Relaxed structures: Cr(110) on Ca-ended CaSnO3(010) (orthorhombic perovskite structure)

The metal film is strained to fit the substrate, and the learned potential PET-MAD placed it. DFT then relaxed the substrate's upper half and the film's two nearest planes, with the rest of the film rigid.

The substrate's slab alone (24 Ca, 72 O and 24 Sn atoms), relaxed in r2SCAN+rVV10:
120
Lattice="0 5.6703 0 -16.4927 0 0 0 0 33.7276" pbc="T T F"
O -14.762 1.109 5.5
O -9.265 1.109 5.5
O -3.767 1.109 5.5
O -15.477 3.944 5.5
O -9.98 3.944 5.5
O -4.482 3.944 5.5
Sn -16.396 0.029 5.933
Sn -10.898 0.029 5.933
Sn -5.401 0.029 5.933
Sn -13.843 2.864 5.933
Sn -8.346 2.864 5.933
Sn -2.848 2.864 5.933
O -12.169 1.606 6.255
O -6.671 1.606 6.255
O -1.174 1.606 6.255
O -12.573 4.441 6.255
O -7.075 4.441 6.255
O -1.578 4.441 6.255
Ca -13.629 0.289 7.794
Ca -8.132 0.289 7.794
Ca -2.634 0.289 7.794
Ca -11.112 3.124 7.794
Ca -5.614 3.124 7.794
Ca -0.117 3.124 7.794
O -14.33 2.62 7.878
O -8.832 2.62 7.878
O -3.335 2.62 7.878
O -15.909 5.455 7.878
O -10.412 5.455 7.878
O -4.914 5.455 7.878
O -12.096 1.672 9.361
O -6.598 1.672 9.361
O -1.101 1.672 9.361
O -12.645 4.507 9.361
O -7.147 4.507 9.361
O -1.65 4.507 9.361
Sn -13.745 2.826 9.84
Sn -8.247 2.826 9.84
Sn -2.749 2.826 9.84
Sn -10.996 5.661 9.84
Sn -5.498 5.661 9.84
Sn -0.001 5.661 9.84
O -14.839 1.143 10.271
O -9.342 1.143 10.271
O -3.844 1.143 10.271
O -15.398 3.978 10.271
O -9.901 3.978 10.271
O -4.403 3.978 10.271
O -11.568 0.218 11.799
O -6.07 0.218 11.799
O -0.573 0.218 11.799
Ca -16.415 2.528 11.799
Ca -10.917 2.528 11.799
Ca -5.42 2.528 11.799
O -13.171 3.053 11.799
O -7.674 3.053 11.799
O -2.176 3.053 11.799
Ca -13.822 5.364 11.799
Ca -8.324 5.364 11.799
Ca -2.827 5.364 11.799
O -14.827 1.136 13.341
O -9.33 1.136 13.341
O -3.832 1.136 13.341
O -15.41 3.971 13.341
O -9.912 3.971 13.341
O -4.415 3.971 13.341
Sn -13.744 2.834 13.77
Sn -8.247 2.834 13.77
Sn -2.749 2.834 13.77
Sn -10.995 5.669 13.77
Sn -5.497 5.669 13.77
Sn 0 5.669 13.77
O -12.078 1.696 14.192
O -6.581 1.696 14.192
O -1.083 1.696 14.192
O -12.661 4.531 14.192
O -7.163 4.531 14.192
O -1.666 4.531 14.192
Ca -13.67 0.309 15.729
Ca -8.172 0.309 15.729
Ca -2.675 0.309 15.729
O -14.311 2.612 15.737
O -8.813 2.612 15.737
O -3.316 2.612 15.737
Ca -11.07 3.144 15.729
Ca -5.572 3.144 15.729
Ca -0.075 3.144 15.729
O -15.926 5.447 15.737
O -10.429 5.447 15.737
O -4.931 5.447 15.737
O -12.043 1.726 17.289
O -6.545 1.726 17.289
O -1.048 1.726 17.289
O -12.697 4.561 17.289
O -7.199 4.561 17.289
O -1.702 4.561 17.289
Sn -13.761 2.818 17.719
Sn -8.263 2.818 17.719
Sn -2.766 2.818 17.719
Sn -16.476 5.653 17.719
Sn -10.979 5.653 17.719
Sn -5.481 5.653 17.719
O -14.777 1.08 18.106
O -9.279 1.08 18.106
O -3.782 1.08 18.106
O -15.46 3.916 18.106
O -9.963 3.916 18.106
O -4.465 3.915 18.106
Ca -11.12 2.473 19.487
Ca -5.622 2.473 19.487
Ca -0.125 2.473 19.487
Ca -13.62 5.308 19.487
Ca -8.122 5.308 19.487
Ca -2.625 5.308 19.487
O -11.472 0.227 19.669
O -5.975 0.227 19.669
O -0.477 0.227 19.669
O -13.267 3.062 19.669
O -7.77 3.062 19.669
O -2.272 3.062 19.669

The strained film alone (64 Cr atoms), relaxed in r2SCAN+rVV10:
64
Lattice="0 5.6703 0 -16.4927 0 0 0 0 33.7276" pbc="T T F"
Cr -14.418 0.16 21.938
Cr -10.295 0.16 21.938
Cr -6.172 0.16 21.938
Cr -2.049 0.16 21.938
Cr -16.48 1.578 21.938
Cr -12.357 1.578 21.938
Cr -8.233 1.578 21.938
Cr -4.11 1.578 21.938
Cr -14.418 2.995 21.938
Cr -10.295 2.995 21.938
Cr -6.172 2.995 21.938
Cr -2.049 2.995 21.938
Cr -16.48 4.413 21.938
Cr -12.357 4.413 21.938
Cr -8.233 4.413 21.938
Cr -4.11 4.413 21.938
Cr -16.481 0.161 24.032
Cr -12.357 0.161 24.032
Cr -8.234 0.161 24.032
Cr -4.111 0.161 24.032
Cr -14.419 1.578 24.032
Cr -10.296 1.578 24.032
Cr -6.173 1.578 24.032
Cr -2.05 1.578 24.032
Cr -16.481 2.996 24.032
Cr -12.357 2.996 24.032
Cr -8.234 2.996 24.032
Cr -4.111 2.996 24.032
Cr -14.419 4.413 24.032
Cr -10.296 4.413 24.032
Cr -6.173 4.413 24.032
Cr -2.05 4.413 24.032
Cr -14.419 0.161 26.13
Cr -10.296 0.161 26.13
Cr -6.173 0.161 26.13
Cr -2.05 0.161 26.13
Cr -16.481 1.578 26.13
Cr -12.358 1.578 26.13
Cr -8.235 1.578 26.13
Cr -4.111 1.578 26.13
Cr -14.419 2.996 26.13
Cr -10.296 2.996 26.13
Cr -6.173 2.996 26.13
Cr -2.05 2.996 26.13
Cr -16.481 4.413 26.13
Cr -12.358 4.413 26.13
Cr -8.235 4.413 26.13
Cr -4.111 4.413 26.13
Cr -16.481 0.161 28.213
Cr -12.358 0.161 28.213
Cr -8.235 0.161 28.213
Cr -4.111 0.161 28.213
Cr -14.419 1.578 28.212
Cr -10.296 1.578 28.212
Cr -6.173 1.578 28.212
Cr -2.05 1.578 28.212
Cr -16.481 2.996 28.213
Cr -12.358 2.996 28.213
Cr -8.235 2.996 28.213
Cr -4.111 2.996 28.213
Cr -14.419 4.413 28.212
Cr -10.296 4.413 28.212
Cr -6.173 4.413 28.212
Cr -2.05 4.413 28.212
